Relaxed structures from a DFT study of the reaction H* + H* → H2(g) (recombinative desorption; both atoms leave one Ge atom) with both atoms from the first of two neighbouring top atoms that aren't dimerised (GeH-H and GeH-H) on H-covered Si(001)-2×1, with its top three layers of Ge

They can include metastable forms and reference structures, such as a clean host or a free molecule. Learned potentials proposed many of the starting structures, and made any amorphous part.

A slab (Ge48H50Si64), relaxed in r2SCAN+rVV10 with the first 64 atoms held:
162
Lattice="15.3748 0 0 0 15.3748 0 0 0 25" pbc="T T F"
H 1.922 0.789 6
H 5.766 0.789 6
H 9.609 0.789 6
H 13.453 0.789 6
H 1.922 3.055 6
H 5.766 3.055 6
H 9.609 3.055 6
H 13.453 3.055 6
H 1.922 4.633 6
H 5.766 4.633 6
H 9.609 4.633 6
H 13.453 4.633 6
H 1.922 6.899 6
H 5.766 6.899 6
H 9.609 6.899 6
H 13.453 6.899 6
H 1.922 8.476 6
H 5.766 8.476 6
H 9.609 8.476 6
H 13.453 8.476 6
H 1.922 10.742 6
H 5.766 10.742 6
H 9.609 10.742 6
H 13.453 10.742 6
H 1.922 12.32 6
H 5.766 12.32 6
H 9.609 12.32 6
H 13.453 12.32 6
H 1.922 14.586 6
H 5.766 14.586 6
H 9.609 14.586 6
H 13.453 14.586 6
Si 1.922 1.922 6.968
Si 5.766 1.922 6.968
Si 9.609 1.922 6.968
Si 13.453 1.922 6.968
Si 1.922 5.766 6.968
Si 5.766 5.766 6.968
Si 9.609 5.766 6.968
Si 13.453 5.766 6.968
Si 1.922 9.609 6.968
Si 5.766 9.609 6.968
Si 9.609 9.609 6.968
Si 13.453 9.609 6.968
Si 1.922 13.453 6.968
Si 5.766 13.453 6.968
Si 9.609 13.453 6.968
Si 13.453 13.453 6.968
Si 0 1.922 8.327
Si 3.844 1.922 8.327
Si 7.687 1.922 8.327
Si 11.531 1.922 8.327
Si 0 5.766 8.327
Si 3.844 5.766 8.327
Si 7.687 5.766 8.327
Si 11.531 5.766 8.327
Si 0 9.609 8.327
Si 3.844 9.609 8.327
Si 7.687 9.609 8.327
Si 11.531 9.609 8.327
Si 0 13.453 8.327
Si 3.844 13.453 8.327
Si 7.687 13.453 8.327
Si 11.531 13.453 8.327
Si 3.869 0 9.686
Si 7.662 0 9.685
Si 11.556 0 9.685
Si 15.35 0 9.686
Si 3.862 3.84 9.677
Si 7.675 3.848 9.693
Si 11.544 3.848 9.694
Si 15.356 3.84 9.677
Si 3.868 7.687 9.684
Si 7.657 7.687 9.684
Si 11.562 7.687 9.684
Si 15.351 7.687 9.684
Si 3.862 11.535 9.677
Si 7.675 11.527 9.693
Si 11.544 11.527 9.693
Si 15.357 11.535 9.677
Si 1.922 0 10.971
Si 9.609 0 10.969
Si 1.922 3.842 10.97
Si 9.609 3.879 11.017
Si 1.922 7.687 10.97
Si 9.609 7.687 10.96
Si 1.922 11.532 10.97
Si 9.609 11.496 11.017
Si 5.766 0 11.106
Si 13.452 0 11.106
Si 5.758 3.829 11.082
Si 13.46 3.829 11.082
Si 5.762 7.688 11.106
Si 13.457 7.687 11.106
Si 5.758 11.546 11.082
Si 13.46 11.545 11.082
Ge 1.922 1.922 12.33
Ge 9.609 1.924 12.333
Ge 1.922 5.764 12.329
Ge 1.922 9.61 12.328
Ge 1.922 13.453 12.331
Ge 9.61 13.45 12.332
Ge 9.609 5.829 12.392
Ge 9.609 9.546 12.392
Ge 5.765 1.923 12.542
Ge 13.453 1.922 12.542
Ge 5.756 5.737 12.512
Ge 13.462 5.737 12.512
Ge 5.756 9.638 12.512
Ge 13.462 9.638 12.512
Ge 5.765 13.452 12.542
Ge 13.453 13.452 12.542
Ge 0.088 1.923 13.902
Ge 3.756 1.923 13.902
Ge 7.776 1.924 13.904
Ge 11.443 1.923 13.903
Ge 0.082 5.762 13.892
Ge 3.761 5.762 13.892
Ge 7.732 5.762 13.908
Ge 11.487 5.763 13.908
Ge 0.082 9.612 13.892
Ge 3.761 9.613 13.892
Ge 7.731 9.612 13.908
Ge 11.487 9.612 13.908
Ge 0.088 13.452 13.902
Ge 3.756 13.452 13.903
Ge 7.776 13.451 13.903
Ge 11.443 13.451 13.904
Ge 0.683 0 15.218
Ge 3.16 0 15.218
Ge 8.371 0 15.222
Ge 10.848 0 15.222
Ge 0.683 3.846 15.217
Ge 3.16 3.847 15.217
Ge 8.372 3.848 15.223
Ge 10.848 3.848 15.222
Ge 0.687 7.687 15.2
Ge 3.157 7.688 15.2
Ge 0.684 11.527 15.217
Ge 3.16 11.528 15.217
Ge 8.371 11.527 15.222
Ge 10.847 11.527 15.223
Ge 7.517 7.687 15.322
Ge 11.701 7.687 15.322
H 6.105 7.687 15.92
H 13.113 7.687 15.921
H 8.507 7.688 16.487
H 10.71 7.687 16.486
H 0.093 0 16.636
H 3.751 0.001 16.636
H 7.78 -0.001 16.639
H 11.439 0 16.639
H 0.091 3.847 16.634
H 3.752 3.848 16.634
H 7.784 3.842 16.642
H 11.436 3.841 16.641
H 0.119 7.687 16.626
H 3.725 7.688 16.626
H 0.091 11.526 16.633
H 3.752 11.526 16.634
H 7.783 11.534 16.641
H 11.435 11.533 16.642
